Relaxed crystal structures

Hf2FeC2 (I4/mmm), relaxed in r2SCAN:
{"group": "I4/mmm", "cell": {"a": 3.282, "c": 11.949}, "sites": [["Fe", "2a", 0, 0, 0], ["C", "4e", 0, 0, 0.1595], ["Hf", "4e", 0, 0, 0.3462]]}

HfV2C (P4/nmm), relaxed in r2SCAN:
{"group": "P4/nmm", "origin": 2, "cell": {"a": 3.224, "c": 10.419}, "sites": [["C", "2c", 0.25, 0.25, 0.1113], ["Hf", "2c", 0.25, 0.25, 0.892], ["V", "2c", 0.25, 0.25, 0.3047], ["V", "2c", 0.25, 0.25, 0.5683]]}

HfVCrC (P4/nmm), relaxed in r2SCAN:
{"group": "P4/nmm", "origin": 2, "cell": {"a": 3.212, "c": 10.363}, "sites": [["C", "2c", 0.25, 0.25, 0.1103], ["Hf", "2c", 0.25, 0.25, 0.8905], ["Cr", "2c", 0.25, 0.25, 0.3057], ["V", "2c", 0.25, 0.25, 0.577]]}

HfV2C (I4/mmm), relaxed in r2SCAN:
{"group": "I4/mmm", "cell": {"a": 3.243, "c": 10.403}, "sites": [["Hf", "2a", 0, 0, 0], ["C", "2b", 0, 0, 0.5], ["V", "4e", 0, 0, 0.308]]}

HfVMnC (I4mm), relaxed in r2SCAN:
{"group": "I4mm", "cell": {"a": 3.216, "c": 10.3}, "sites": [["Hf", "2a", 0, 0, 0], ["C", "2a", 0, 0, 0.5004], ["V", "2a", 0, 0, 0.3033], ["Mn", "2a", 0, 0, 0.6931]]}

HfVFeC (I4mm), relaxed in r2SCAN:
{"group": "I4mm", "cell": {"a": 3.216, "c": 10.022}, "sites": [["Hf", "2a", 0, 0, 0.004], ["C", "2a", 0, 0, 0.503], ["V", "2a", 0, 0, 0.3055], ["Fe", "2a", 0, 0, 0.6949]]}

HfTiMnC (I4mm), relaxed in r2SCAN:
{"group": "I4mm", "cell": {"a": 3.245, "c": 10.707}, "sites": [["Hf", "2a", 0, 0, 0.003], ["C", "2a", 0, 0, 0.4989], ["Ti", "2a", 0, 0, 0.3054], ["Mn", "2a", 0, 0, 0.6843]]}

HfTiMnC (P4/mmm), relaxed in r2SCAN:
{"group": "P4/mmm", "cell": {"a": 3.25, "c": 10.77}, "sites": [["C", "1a", 0, 0, 0], ["Hf", "1c", 0.5, 0.5, 0], ["Mn", "2g", 0, 0, 0.1828], ["Ti", "2h", 0.5, 0.5, 0.3052], ["C", "1d", 0.5, 0.5, 0.5], ["Hf", "1b", 0, 0, 0.5]]}

HfNbFeC (I4mm), relaxed in r2SCAN:
{"group": "I4mm", "cell": {"a": 3.27, "c": 10.414}, "sites": [["Hf", "2a", 0, 0, 0.003], ["C", "2a", 0, 0, 0.4988], ["Nb", "2a", 0, 0, 0.2988], ["Fe", "2a", 0, 0, 0.6828]]}

HfVFeC (P4mm), relaxed in r2SCAN:
{"group": "P4mm", "cell": {"a": 3.213, "c": 10.113}, "sites": [["C", "1a", 0, 0, 0.115], ["Hf", "1b", 0.5, 0.5, 0.1136], ["Fe", "1a", 0, 0, 0.3055], ["V", "1b", 0.5, 0.5, 0.4208], ["Fe", "1a", 0, 0, 0.5715], ["V", "1b", 0.5, 0.5, 0.6893], ["C", "1b", 0.5, 0.5, 0.888], ["Hf", "1a", 0, 0, 0.8904]]}

HfTiMnC (P4mm), relaxed in r2SCAN:
{"group": "P4mm", "cell": {"a": 3.255, "c": 10.641}, "sites": [["C", "1a", 0, 0, 0.108], ["Hf", "1b", 0.5, 0.5, 0.1074], ["Mn", "1a", 0, 0, 0.2959], ["Ti", "1b", 0.5, 0.5, 0.4287], ["Mn", "1a", 0, 0, 0.5645], ["Ti", "1b", 0.5, 0.5, 0.694], ["C", "1b", 0.5, 0.5, 0.8914], ["Hf", "1a", 0, 0, 0.8972]]}

Hf2V3FeC2 (P4mm), relaxed in r2SCAN:
{"group": "P4mm", "cell": {"a": 3.215, "c": 10.267}, "sites": [["C", "1a", 0, 0, 0], ["Hf", "1b", 0.5, 0.5, 0.0017], ["Fe", "1a", 0, 0, 0.188], ["V", "1b", 0.5, 0.5, 0.2969], ["C", "1b", 0.5, 0.5, 0.4915], ["Hf", "1a", 0, 0, 0.4913], ["V", "1b", 0.5, 0.5, 0.6866], ["V", "1a", 0, 0, 0.8067]]}

HfTiCrC (P4mm), relaxed in r2SCAN:
{"group": "P4mm", "cell": {"a": 3.235, "c": 10.88}, "sites": [["C", "1a", 0, 0, 0.107], ["Hf", "1b", 0.5, 0.5, 0.108], ["Cr", "1a", 0, 0, 0.2935], ["Ti", "1b", 0.5, 0.5, 0.4352], ["Cr", "1a", 0, 0, 0.5708], ["Ti", "1b", 0.5, 0.5, 0.7004], ["C", "1b", 0.5, 0.5, 0.8947], ["Hf", "1a", 0, 0, 0.9012]]}

Hf3V2C2 (I4/mmm), relaxed in PBEsol:
{"group": "I4/mmm", "cell": {"a": 3.259, "c": 18.792}, "sites": [["Hf", "2a", 0, 0, 0], ["V", "4e", 0, 0, 0.4156], ["C", "4e", 0, 0, 0.3106], ["Hf", "4e", 0, 0, 0.1908]]}

Hf3V2C2 (I4/mmm), relaxed in r2SCAN:
{"group": "I4/mmm", "cell": {"a": 3.291, "c": 19.246}, "sites": [["Hf", "2a", 0, 0, 0], ["V", "4e", 0, 0, 0.414], ["C", "4e", 0, 0, 0.3087], ["Hf", "4e", 0, 0, 0.1919]]}
